Relaxed point defects in Ca6Au2Si9 (Fmm2)

Each is one defect in a periodic cell, named by the atoms that it adds and removes. Nearby atoms may have rearranged, and its site needn't be the most stable one. Unless it was free, the lattice is the bulk crystal's, which may come from another functional.

One Ca vacancy (Au12Ca35Si54), relaxed in r2SCAN:
101
Lattice="0 0 14.2324 0 -12.333 -7.1162 12.7602 0 7.1162" pbc="T T T"
Ca 2.211 -10.343 -3.608
Si -0.001 -10.237 -1.165
Si 0.006 -6.209 -1.163
Si 4.272 -10.346 -1.136
Si 8.461 -10.202 -1.14
Ca 2.192 -8.222 0.038
Ca 6.346 -8.224 0.043
Ca 2.168 -4.098 -0.001
Si 4.242 -10.266 1.195
Si 8.49 -10.289 1.191
Si 0.007 -6.197 1.167
Si 4.233 -6.2 1.202
Si 8.501 -6.16 1.193
Si 0.013 -2.008 1.158
Si 0.001 -8.224 2.331
Si 8.471 -8.225 2.298
Si 4.295 -4.12 2.286
Si -0.001 0 2.314
Au 12.754 -8.234 2.38
Ca 6.358 -10.28 3.538
Ca 10.55 -10.319 3.538
Ca 2.206 -6.212 3.544
Ca 6.372 -6.174 3.536
Ca 10.559 -6.129 3.54
Ca 2.211 -1.99 3.508
Ca 6.361 -2.05 3.524
Ca 2.203 -10.25 3.563
Si 4.297 -8.236 4.75
Au 4.262 -4.111 4.744
Si 8.461 -4.111 4.716
Si 4.284 0 4.733
Au 8.487 -8.223 4.753
Si 12.756 -8.224 4.79
Au 12.752 -4.102 4.752
Au 8.477 0 4.752
Si 8.465 -10.353 5.979
Si 4.284 -10.219 6.004
Si 4.28 -6.234 5.981
Si 0.006 -6.124 5.953
Si 8.466 -6.089 5.975
Si -0.001 -2.096 5.951
Si 8.461 -2.132 5.976
Si 4.272 -1.987 5.98
Ca 2.168 -8.235 7.115
Ca 10.588 -4.106 7.109
Ca 2.158 0 7.107
Ca 6.409 -8.201 7.163
Ca 10.561 -8.22 7.155
Ca 2.192 -4.111 7.154
Ca 6.346 -4.109 7.159
Ca 6.388 0 7.167
Ca 10.55 0 7.155
Si 0.013 -10.325 8.274
Si 4.287 -10.285 8.319
Si 8.503 -10.266 8.309
Si 12.755 -10.246 8.282
Si 8.501 -6.173 8.309
Si 0.007 -6.136 8.283
Si 4.233 -6.133 8.318
Si 4.242 -2.067 8.311
Si 8.49 -2.044 8.308
Si 4.295 -8.213 9.402
Si 0.001 -4.109 9.447
Si 8.471 -4.108 9.414
Si 4.25 0 9.416
Au 12.754 -4.099 9.496
Ca 6.361 -10.283 10.64
Ca 10.55 -10.235 10.658
Ca 6.372 -6.159 10.652
Ca 10.559 -6.204 10.657
Ca 2.206 -6.121 10.66
Ca 2.203 -2.083 10.679
Ca 6.358 -2.053 10.654
Ca 10.55 -2.014 10.655
Si 8.461 -8.222 11.832
Si 8.443 0 11.839
Au 12.751 0 11.847
Au 4.262 -8.222 11.86
Au 12.752 -8.231 11.868
Si 4.297 -4.097 11.866
Au 8.487 -4.11 11.87
Si 12.756 -4.109 11.906
Si 0.022 0 11.923
Au 4.283 0 11.879
Si 12.757 -10.333 13.073
Si 8.466 -6.244 13.092
Si 4.28 -6.099 13.097
Si 4.284 -2.114 13.12
Si 8.465 -1.98 13.095
Ca 10.588 -8.227 14.225
Ca 10.585 0 14.223
Ca 6.409 -4.132 14.279
Ca 10.561 -4.113 14.272
Ca 6.322 0 14.291
Si 8.503 -2.067 15.425
Si 12.755 -2.087 15.398
Si 4.287 -2.048 15.435
Si 8.469 0 16.527
Au 12.75 0 16.63
Ca 10.55 -2.098 17.774
Si 12.757 -2 20.189
